Relaxed crystal structures

CaMg3Ti4O12 (Im-3), relaxed in r2SCAN+U:
{"group": "Im-3", "cell": {"a": 7.443}, "sites": [["Ca", "2a", 0, 0, 0], ["Mg", "6b", 0, 0.5, 0.5], ["Ti", "8c", 0.25, 0.25, 0.25], ["O", "24g", 0, 0.1867, 0.301]]}
